Relaxed surfaces of LaYO3 (Pnma)

Miller indices refer to the conventional cell with roughly a = 6.1 Å, b = 8.6 Å, c = 5.9 Å. A slab's termination, or an adsorbate's site, needn't be the most stable one. Unless it was free, the lattice is the bulk crystal's, which may come from another functional.

A (101) slab with La4O6 beyond the crystal's formula (12 La, 30 O and 8 Y atoms), relaxed in r2SCAN+rVV10:
50
Lattice="8.4488 0 0 0 8.4868 0 0 0 27.3353" pbc="T T F"
O 2.319 4.367 8.091
La 1.651 6.138 9.26
La 2.705 2.716 9.368
La 6.433 6.542 9.352
O 8.221 7.881 9.417
O 5.182 0.195 9.453
O 4.985 3.45 9.542
O 8.104 5.001 9.589
La 6.645 1.934 9.843
O 0.555 2.13 10.582
O 2.384 4.592 10.943
O 2.394 7.606 11.135
O 5.309 6.279 11.335
Y 0.442 0.054 11.494
Y 4.373 8.434 11.517
Y 0.222 4.152 11.573
Y 4.592 4.169 11.606
O 3.721 2.044 11.847
O 6.663 0.396 12.026
O 6.638 3.396 12.023
O 0.038 6.359 12.293
La 2.281 6.262 13.371
La 6.497 6.589 13.477
O 0.824 0.656 13.638
O 0.964 3.832 13.65
O 3.997 4.655 13.685
O 4.138 7.831 13.697
La 6.913 1.898 13.858
La 2.68 2.225 13.964
O 4.923 2.127 15.042
O 6.773 5.091 15.312
O 6.747 8.09 15.309
O 1.24 6.443 15.488
Y 0.369 4.318 15.729
Y 0.589 0.053 15.819
Y 4.74 4.335 15.762
Y 4.519 8.433 15.841
O 8.101 2.208 16.001
O 2.567 0.881 16.2
O 2.577 3.895 16.392
O 4.406 6.357 16.754
La 6.765 6.553 17.492
O 5.306 3.486 17.746
O 8.425 5.036 17.793
O 5.189 0.606 17.918
O 8.228 8.292 17.883
La 6.977 1.945 17.984
La 2.256 5.771 17.967
La 3.311 2.349 18.075
O 2.642 4.119 19.244

A (101) slab with La4O4 beyond the crystal's formula (28 La, 76 O and 24 Y atoms, net moment 4 μB), relaxed in r2SCAN+rVV10:
128
Lattice="8.4488 0 0 0 16.9736 0 0 0 28.861" pbc="T T F"
La 6.259 6.371 7.929
La 1.531 6.277 8.035
O 5.144 4.205 8.1
O 5.155 8.538 8.079
La 6.693 2.588 8.154
O 8.116 4.886 8.203
O 8.175 7.772 8.174
La 6.692 10.191 8.213
O 4.929 11.574 8.246
O 4.935 1.206 8.272
La 2.718 10.792 8.328
La 2.734 2.091 8.434
O 0.423 2.093 9.257
O 0.488 10.597 9.326
O 2.449 0.047 9.424
O 2.448 12.755 9.371
O 2.349 4.635 9.549
O 2.363 7.749 9.694
O 5.387 6.356 10.066
Y 4.583 12.714 10.144
Y 4.586 0.049 10.154
Y 0.435 0.059 10.227
Y 4.517 4.294 10.246
Y 4.48 8.418 10.208
Y 0.312 8.508 10.235
Y 0.422 12.704 10.176
Y 0.273 4.158 10.286
O 3.664 10.471 10.497
O 4.813 14.862 10.537
O 3.74 2.235 10.609
O 6.612 3.499 10.636
O 6.626 9.171 10.61
O 6.713 12.449 10.796
O 6.72 0.25 10.854
O 0.352 14.862 10.852
O 0.076 6.324 11.023
La 6.69 14.87 12.021
La 2.311 6.363 12.131
La 2.557 14.869 12.09
La 6.47 6.373 12.242
O 0.794 12.129 12.245
O 0.81 0.632 12.29
O 4.114 7.873 12.339
O 0.83 9.06 12.309
O 3.801 12.924 12.307
O 0.835 3.614 12.35
O 4.082 4.809 12.372
La 7.015 10.695 12.417
O 3.832 16.796 12.35
La 6.968 2.007 12.486
La 2.673 10.644 12.592
La 2.705 2.094 12.675
O 4.996 10.587 13.636
O 5.03 2.14 13.853
O 6.777 4.814 13.93
O 6.775 13.326 13.896
O 6.78 16.42 13.855
O 6.773 7.887 13.996
O 1.24 14.877 14.082
O 1.197 6.344 14.17
Y 0.442 0 14.431
Y 4.667 0 14.431
Y 0.442 8.487 14.431
Y 4.667 8.487 14.431
Y 4.676 12.707 14.376
Y 0.464 12.774 14.401
Y 0.421 4.199 14.46
Y 4.657 4.267 14.485
O 8.136 10.629 14.691
O 8.093 2.097 14.779
O 2.561 9.087 14.865
O 2.556 12.16 14.931
O 2.553 0.554 15.006
O 2.558 3.648 14.965
O 4.303 14.833 15.008
O 4.337 6.387 15.225
La 6.628 14.88 16.186
La 6.66 6.329 16.269
La 2.318 6.278 16.444
La 2.365 14.966 16.375
O 5.502 0.177 16.511
O 5.219 9.1 16.522
O 5.251 12.165 16.489
O 0.05 13.36 16.511
O 5.532 4.05 16.554
O 0.09 4.845 16.616
O 0.054 7.914 16.552
La 2.863 10.6 16.619
O 0.074 16.341 16.571
La 7.022 10.61 16.73
La 2.643 2.104 16.84
La 6.776 2.105 16.771
O 0.808 10.65 17.838
O 0.532 2.112 18.009
O 2.614 16.723 18.007
O 2.62 4.525 18.065
O 2.722 13.474 18.225
O 4.52 2.111 18.324
O 2.707 7.803 18.251
O 5.593 14.739 18.252
O 5.67 6.503 18.364
Y 0.572 8.466 18.626
Y 4.817 12.679 18.615
Y 0.611 12.815 18.575
Y 0.449 16.915 18.634
Y 0.462 4.269 18.685
Y 4.75 4.259 18.717
Y 4.853 8.555 18.653
Y 4.747 16.924 18.707
O 3.946 10.618 18.795
O 6.97 9.225 19.167
O 6.984 12.339 19.312
O 6.884 16.926 19.437
O 6.885 4.218 19.49
O 0.396 6.377 19.535
O 0.461 14.881 19.604
La 6.599 14.883 20.427
La 6.616 6.182 20.533
O 4.404 5.4 20.615
La 2.641 6.782 20.648
O 4.398 15.767 20.589
O 1.158 9.202 20.687
O 1.217 12.087 20.658
La 2.64 14.386 20.707
O 4.178 8.436 20.782
La 7.802 10.697 20.826
O 4.189 12.768 20.761
La 3.074 10.602 20.932

A (101) slab with La6O8 beyond the crystal's formula (30 La, 80 O and 24 Y atoms, net moment 2 μB), relaxed in r2SCAN+rVV10:
134
Lattice="8.4868 0 0 0 16.8977 0 0 0 28.861" pbc="T T F"
La 6.365 10.523 7.814
La 6.365 1.878 7.967
O 4.969 0.062 8.149
O 7.761 0.062 8.149
O 0.362 3.113 8.104
O 3.881 3.113 8.104
O 4.541 9.318 8.113
O 8.19 9.318 8.113
La 6.365 15.102 8.104
O 0.702 12.234 8.187
O 3.541 12.234 8.187
La 2.122 13.991 8.29
La 2.122 10.288 8.415
La 2.122 1.772 8.486
La 2.122 5.827 8.561
O 2.122 7.986 9.298
O 2.122 16.28 9.314
O 0.019 6.029 9.575
O 4.224 6.029 9.575
O 4.899 14.482 9.814
O 7.831 14.482 9.814
O 6.365 3.042 9.936
O 6.365 11.552 9.907
Y 4.303 8.19 10.008
Y 8.427 8.19 10.008
Y 4.302 3.878 10.143
Y 8.428 3.878 10.143
Y 0.068 16.549 10.234
Y 4.176 16.549 10.234
Y 4.275 12.356 10.264
Y 8.456 12.356 10.264
O 2.122 4.408 10.423
O 2.122 13.23 10.538
O 0.584 1.76 10.736
O 3.659 1.76 10.736
O 0.62 10.267 10.707
O 3.623 10.267 10.707
O 6.365 8.351 10.907
O 6.365 16.861 10.994
La 6.365 6.164 12.106
La 6.365 14.566 12.057
La 6.365 1.959 12.179
La 6.365 10.42 12.214
O 4.828 4.398 12.28
O 7.902 4.398 12.28
O 0.576 7.633 12.267
O 3.668 7.633 12.267
O 0.568 15.981 12.33
O 3.675 15.981 12.33
La 2.122 9.833 12.417
O 4.855 12.736 12.379
O 7.876 12.736 12.379
La 2.122 1.523 12.495
La 2.122 5.837 12.459
La 2.122 14.231 12.669
O 2.122 3.585 13.585
O 2.122 11.916 13.676
O 4.801 1.695 13.931
O 7.929 1.695 13.931
O 4.852 10.102 13.98
O 7.878 10.102 13.98
O 6.365 7.252 14.105
O 6.365 15.696 14.146
Y 4.25 3.834 14.395
Y 8.48 3.834 14.395
Y 0 8.007 14.431
Y 4.243 8.007 14.431
Y 0 16.456 14.431
Y 4.243 16.456 14.431
Y 0.006 12.18 14.466
Y 4.237 12.18 14.466
O 2.122 0.317 14.715
O 2.122 8.762 14.756
O 0.608 5.912 14.881
O 3.635 5.912 14.881
O 0.557 14.318 14.93
O 3.686 14.318 14.93
O 6.365 4.097 15.185
O 6.365 12.428 15.276
La 6.365 1.782 16.192
La 6.365 6.181 16.444
La 6.365 10.176 16.402
La 6.365 14.49 16.366
O 4.812 0.033 16.531
O 7.918 0.033 16.531
O 0.611 3.277 16.482
O 3.632 3.277 16.482
La 2.122 5.594 16.647
O 4.819 8.38 16.594
O 7.911 8.38 16.594
O 0.584 11.615 16.581
O 3.659 11.615 16.581
La 2.122 14.054 16.682
La 2.122 1.448 16.804
La 2.122 9.85 16.755
O 2.122 16.05 17.867
O 2.122 7.663 17.954
O 4.828 14.254 18.125
O 7.903 14.254 18.125
O 4.863 5.747 18.154
O 7.867 5.747 18.154
O 6.365 2.783 18.323
O 6.365 11.605 18.438
Y 0.031 3.657 18.597
Y 4.212 3.657 18.597
Y 4.311 16.362 18.627
Y 8.419 16.362 18.627
Y 0.059 12.136 18.718
Y 4.184 12.136 18.718
Y 0.06 7.824 18.853
Y 4.183 7.824 18.853
O 2.122 12.972 18.925
O 0.656 1.531 19.047
O 3.588 1.531 19.047
O 2.122 4.461 18.954
O 4.262 9.984 19.286
O 8.468 9.984 19.286
O 6.365 16.631 19.547
O 6.365 8.027 19.563
La 6.365 10.186 20.3
La 6.365 5.726 20.447
La 6.365 14.241 20.375
La 6.365 2.022 20.571
O 4.946 3.779 20.674
O 7.785 3.779 20.674
O 0.297 6.696 20.748
O 3.946 6.696 20.748
O 0.725 15.952 20.712
O 3.518 15.952 20.712
La 2.122 0.911 20.757
O 4.606 12.901 20.757
O 8.125 12.901 20.757
La 2.122 14.135 20.894
La 2.122 5.49 21.047

A (101) slab with Y2O2 beyond the crystal's formula (10 La, 32 O and 12 Y atoms), relaxed in r2SCAN+rVV10:
54
Lattice="8.4488 0 0 0 8.4868 0 0 0 28.0152" pbc="T T F"
La 6.609 2.122 8.145
O 4.586 2.122 9.046
O 6.562 0.034 9.052
O 6.562 4.21 9.052
Y 4.468 0.039 9.821
Y 4.468 4.204 9.821
Y 0.229 4.26 9.889
Y 0.229 8.47 9.889
O 8.147 2.122 10.045
O 0.437 6.365 10.309
O 2.342 0.214 10.536
O 2.342 4.03 10.536
O 4.492 6.365 10.485
La 2.404 6.365 11.713
La 6.618 6.365 11.775
O 4.867 0.623 11.867
O 4.867 3.62 11.867
O 7.884 4.386 11.933
O 7.884 8.344 11.933
La 2.657 2.122 12.001
La 6.791 2.122 12.208
O 0.763 2.122 13.462
O 2.411 4.88 13.561
O 2.411 7.85 13.561
O 5.28 6.365 13.706
Y 0.295 0 14.008
Y 4.519 0 14.008
Y 0.295 4.243 14.008
Y 4.519 4.243 14.008
O 3.758 2.122 14.309
O 6.627 0.636 14.454
O 6.627 3.607 14.454
O 8.275 6.365 14.553
La 2.247 6.365 15.807
La 6.381 6.365 16.015
O 1.155 0.143 16.082
O 1.155 4.1 16.082
O 4.172 4.867 16.148
O 4.172 7.863 16.148
La 2.421 2.122 16.24
La 6.635 2.122 16.302
O 4.547 2.122 17.531
O 6.696 4.457 17.479
O 6.696 8.273 17.479
O 0.152 2.122 17.706
O 0.891 6.365 17.97
Y 0.36 0.016 18.126
Y 0.36 4.227 18.126
Y 4.57 4.283 18.195
Y 4.57 8.447 18.195
O 2.476 4.277 18.963
O 4.452 6.365 18.97
O 2.476 8.453 18.963
La 2.429 6.365 19.87

A (101) slab with Y2O2 beyond the crystal's formula (10 La, 32 O and 12 Y atoms, net moment 2 μB), relaxed in r2SCAN+rVV10:
54
Lattice="8.4488 0 0 0 8.4868 0 0 0 28.0152" pbc="T T F"
La 6.606 2.122 8.15
O 4.56 2.122 9.029
O 6.54 0.027 9.058
O 6.54 4.216 9.058
Y 4.451 0.054 9.832
Y 4.451 4.189 9.832
Y 0.22 4.246 9.874
Y 0.22 8.484 9.874
O 8.089 2.122 10.102
O 0.445 6.365 10.225
O 2.327 0.223 10.538
O 2.327 4.02 10.538
O 4.443 6.365 10.458
La 2.363 6.365 11.698
La 6.595 6.365 11.733
O 4.871 0.623 11.869
O 4.871 3.62 11.869
O 7.893 4.426 11.932
O 7.893 8.304 11.932
La 2.642 2.122 12.014
La 6.795 2.122 12.218
O 0.732 2.122 13.425
O 2.41 4.875 13.552
O 2.41 7.855 13.552
O 5.294 6.365 13.696
Y 0.295 0 14.008
Y 4.519 0 14.008
Y 0.295 4.243 14.008
Y 4.519 4.243 14.008
O 3.744 2.122 14.319
O 6.628 0.632 14.463
O 6.628 3.611 14.463
O 8.307 6.365 14.59
La 2.243 6.365 15.797
La 6.396 6.365 16.001
O 1.145 0.183 16.083
O 1.145 4.061 16.083
O 4.168 4.867 16.146
O 4.168 7.864 16.146
La 2.444 2.122 16.282
La 6.676 2.122 16.317
O 6.712 4.467 17.477
O 6.712 8.264 17.477
O 4.596 2.122 17.557
O 0.145 2.122 17.791
O 0.949 6.365 17.913
Y 0.37 0.002 18.141
Y 0.37 4.241 18.141
Y 4.587 4.297 18.183
Y 4.587 8.433 18.183
O 2.499 4.271 18.958
O 4.478 6.365 18.986
O 2.499 8.46 18.958
La 2.432 6.365 19.865

A (101) slab with La4O6 beyond the crystal's formula (28 La, 78 O and 24 Y atoms), relaxed in r2SCAN+rVV10:
130
Lattice="11.9753 0 0 0.0537 11.9752 0 0 0 31.5572" pbc="T T F"
O 1.564 10.418 8.069
La 11.841 9.586 9.227
La 8.923 0.029 9.334
La 3.088 11.198 9.345
O 9.352 9.738 9.424
O 9.733 2.666 9.483
O 11.677 4.839 9.491
O 4.22 9.175 9.548
O 6.648 11.255 9.458
O 11.307 11.931 9.609
La 9.366 5.212 9.694
La 11.976 2.565 9.76
La 6.444 9.027 9.856
O 1.96 1.213 10.508
O 7.911 7.07 10.456
O 7.662 4.18 10.877
O 11.237 7.748 10.911
O 1.488 10.079 10.906
O 8.357 0.677 11.438
Y 0.285 5.794 11.435
Y 9.327 8.677 11.43
O 5.28 1.847 11.498
Y 3.308 2.664 11.591
Y 6.365 5.749 11.59
Y 3.346 8.783 11.566
Y 0.319 11.849 11.636
Y 6.215 11.887 11.559
Y 9.141 2.725 11.671
O 10.187 4.822 11.852
O 2.074 7.026 11.85
O 5.27 7.688 11.931
O 4.237 10.896 11.858
O 11.234 1.87 11.974
O 1.51 3.97 12.024
O 7.394 9.826 11.994
O 4.622 4.485 12.184
O 10.684 10.383 12.288
La 0.293 8.692 13.277
La 3.187 5.751 13.446
La 6.122 2.796 13.502
O 7.04 5.787 13.624
O 9.162 7.962 13.585
La 9.11 11.688 13.555
O 1.029 0.077 13.686
O 6.5 0.448 13.707
O 3.176 2.063 13.659
O 8.484 2.881 13.743
O 11.913 6.396 13.672
O 2.563 9.173 13.682
La 6.536 8.512 13.81
La 0.559 2.646 13.851
La 9.472 5.574 13.934
La 3.42 11.559 13.931
O 5.101 9.959 14.985
O 10.991 3.961 15.138
O 2.149 4.531 15.169
O 4.483 6.837 15.15
O 10.318 0.698 15.26
O 11.435 9.581 15.381
O 8.215 10.493 15.36
O 5.257 3.713 15.506
Y 9.404 8.644 15.713
Y 3.361 8.706 15.737
Y 9.292 2.643 15.82
Y 3.249 2.704 15.844
Y 0.339 5.674 15.779
Y 6.326 5.674 15.779
Y 0.366 11.662 15.779
Y 6.353 11.662 15.779
O 7.396 7.635 16.052
O 4.438 0.855 16.197
O 1.218 1.768 16.176
O 2.335 10.651 16.297
O 8.17 4.512 16.407
O 10.504 6.817 16.388
O 1.662 7.387 16.419
O 7.552 1.39 16.572
La 3.181 5.775 17.623
La 9.287 11.765 17.626
La 6.116 2.837 17.748
La 0.118 8.702 17.706
O 4.169 8.468 17.814
O 10.09 2.175 17.875
O 0.74 4.952 17.885
O 5.613 5.561 17.933
O 9.477 9.285 17.898
O 6.153 10.9 17.85
O 11.624 11.271 17.872
O 3.491 3.387 17.972
La 3.597 11.636 18.003
La 9.466 5.597 18.111
La 6.531 8.553 18.056
La 0.384 2.656 18.28
O 1.969 0.965 19.269
O 8.031 6.864 19.373
O 11.142 7.379 19.533
O 5.259 1.522 19.563
O 7.383 3.661 19.626
O 1.419 9.479 19.583
O 8.415 0.453 19.699
O 10.578 4.322 19.707
O 2.466 6.526 19.705
Y 3.512 8.623 19.886
Y 0.412 11.475 19.921
Y 9.307 2.566 19.991
Y 6.288 5.6 19.967
Y 9.345 8.685 19.966
Y 6.492 11.437 19.998
Y 3.326 2.672 20.127
Y 0.393 5.554 20.122
O 7.373 9.501 20.059
O 4.296 10.672 20.119
O 1.416 3.601 20.646
O 11.165 1.27 20.651
O 4.991 7.169 20.681
O 10.693 10.135 21.049
O 4.742 4.278 21.101
La 6.209 2.321 21.701
La 0.677 8.783 21.797
La 3.286 6.137 21.863
O 1.399 11.393 21.948
O 8.432 2.174 22.009
O 6.005 0.094 22.099
O 3.301 1.611 22.133
O 0.976 6.509 22.066
O 2.919 8.683 22.074
La 9.565 0.15 22.213
La 3.73 11.319 22.224
La 0.812 1.762 22.33
O 11.088 0.93 23.488

A (101) slab with Y4O6 beyond the crystal's formula (20 La, 66 O and 24 Y atoms), relaxed in r2SCAN+rVV10:
110
Lattice="11.9753 0 0 0.0537 11.9752 0 0 0 28.3224" pbc="T T F"
O 0.783 0.201 7.829
O 2.718 2.332 8.039
La 0.349 2.433 8.289
La 3.02 11.967 8.35
O 4.595 10.265 8.967
O 10.827 4.126 9.073
O 10.514 1.301 9.594
O 4.091 6.582 9.756
O 11.044 9.655 9.805
O 8.14 10.776 9.759
Y 11.993 11.562 9.787
Y 9.108 2.925 9.921
Y 3.31 8.667 9.925
Y 6.188 11.576 9.923
Y 9.044 8.835 10.004
Y 3.113 2.79 10.109
Y 11.948 5.777 10.094
Y 6.12 6.064 10.196
O 2.046 10.559 10.209
O 4.259 0.894 10.274
O 1.33 1.549 10.326
O 7.085 7.872 10.424
O 7.407 1.488 10.48
O 1.62 4.329 10.464
O 10.181 6.975 10.642
O 7.565 4.453 10.657
O 1.454 7.418 10.664
La 9.132 11.873 11.638
La 3.077 5.867 11.846
La 11.966 8.908 11.818
O 9.746 2.978 11.988
O 4.01 3.523 12.042
O 3.916 8.89 11.979
O 5.959 11.124 12.016
O 11.475 11.641 11.977
La 0.2 2.734 12.126
La 6.281 2.705 12.139
O 11.597 5.126 12.115
O 9.12 9.489 12.064
La 3.321 11.481 12.071
La 9.217 5.607 12.234
O 5.462 6.191 12.197
La 6.314 8.674 12.49
O 1.997 1.096 13.234
O 7.918 7.035 13.535
O 1.402 9.869 13.538
O 8.092 0.896 13.585
O 7.315 3.915 13.844
O 11.158 7.723 13.766
O 2.276 6.746 13.923
Y 0.327 11.772 14.018
O 1.261 3.825 14.144
Y 0.212 5.797 14.144
O 5.17 1.745 14.178
Y 3.215 2.785 14.161
Y 9.203 2.785 14.161
Y 3.242 8.773 14.161
Y 9.23 8.773 14.161
Y 6.272 11.748 14.178
Y 6.157 5.773 14.304
O 4.208 10.799 14.399
O 11.091 1.655 14.478
O 7.302 9.822 14.557
O 10.313 4.673 14.738
O 5.082 7.676 14.784
O 10.541 10.51 14.787
O 4.434 4.474 15.088
La 0.17 8.871 15.832
O 1.022 11.354 16.126
La 9.242 11.938 16.089
O 6.809 0.444 16.207
La 6.231 2.836 16.196
La 0.149 2.865 16.183
O 2.42 2.047 16.28
O 8.66 2.591 16.334
O 6.984 5.904 16.345
La 3.163 6.064 16.251
O 0.525 6.421 16.307
O 9.339 8.056 16.258
O 2.568 8.655 16.344
La 6.493 8.638 16.504
La 3.407 11.678 16.476
La 9.328 5.672 16.684
O 10.841 1.117 17.666
O 5.03 10.127 17.658
O 8.278 10.57 17.68
O 10.999 4.082 17.842
O 4.811 1.241 17.858
O 11.374 9.673 17.898
O 5.1 4.021 17.996
O 2.172 4.675 18.049
O 4.438 6.986 18.114
Y 0.364 11.481 18.126
Y 3.317 2.779 18.214
Y 6.512 11.768 18.228
Y 9.415 8.71 18.319
Y 9.298 2.645 18.401
Y 0.296 5.969 18.4
Y 3.174 8.878 18.397
Y 6.466 5.983 18.536
O 7.416 7.89 18.517
O 10.319 6.769 18.564
O 2.393 10.963 18.566
O 7.892 4.269 18.728
O 7.579 1.444 19.249
O 1.889 7.28 19.355
La 6.081 3.137 20.033
La 3.464 5.578 19.973
O 3.712 3.238 20.284
O 5.648 5.369 20.493

A (101) slab (12 La, 36 O and 12 Y atoms), relaxed in r2SCAN+rVV10 with the first 26 atoms held:
60
Lattice="8.4488 0 0 0 8.4868 0 0 0 28.3224" pbc="T T F"
La 2.05 6.365 11.905
O 4.931 0.583 12.042
O 4.931 3.66 12.042
O 8.185 4.827 12.059
O 8.185 7.904 12.059
La 2.616 2.122 12.195
La 6.713 2.122 12.328
O 0.564 2.122 13.364
O 2.398 4.827 13.676
O 2.398 7.904 13.676
O 5.307 6.365 13.864
Y 0.295 0 14.161
Y 4.519 0 14.161
Y 0.295 4.243 14.161
Y 4.519 4.243 14.161
O 3.731 2.122 14.458
O 6.64 0.583 14.646
O 6.64 3.66 14.646
O 0.025 6.365 14.959
La 2.326 6.365 15.994
La 6.422 6.365 16.127
O 0.854 0.583 16.264
O 0.854 3.66 16.264
O 4.108 4.827 16.281
O 4.108 7.904 16.281
La 6.988 2.122 16.417
O 0.422 0.747 7.892
O 0.422 3.496 7.892
La 2.093 2.122 8.283
La 6.931 2.122 8.263
O 4.532 2.122 8.896
O 6.474 4.385 9.446
O 6.474 8.345 9.446
Y 0.175 4.372 9.872
O 0.941 6.365 9.904
Y 0.175 8.358 9.872
Y 4.452 0.015 9.994
Y 4.452 4.228 9.994
O 2.318 0.621 10.348
O 2.318 3.622 10.348
O 7.989 2.122 10.362
O 4.211 6.365 10.656
La 6.475 6.365 11.814
La 2.563 2.122 16.509
O 4.827 2.122 17.667
O 6.72 4.865 17.974
O 1.049 6.365 17.961
O 6.72 7.866 17.974
Y 4.586 4.259 18.329
Y 4.586 8.471 18.329
O 8.098 2.122 18.418
Y 0.414 0.129 18.451
Y 0.414 4.114 18.451
O 2.564 0.142 18.876
O 2.564 4.102 18.876
O 4.506 6.365 19.426
La 6.946 6.365 20.04
La 2.107 6.365 20.06
O 0.167 4.991 20.43
O 0.167 7.74 20.43
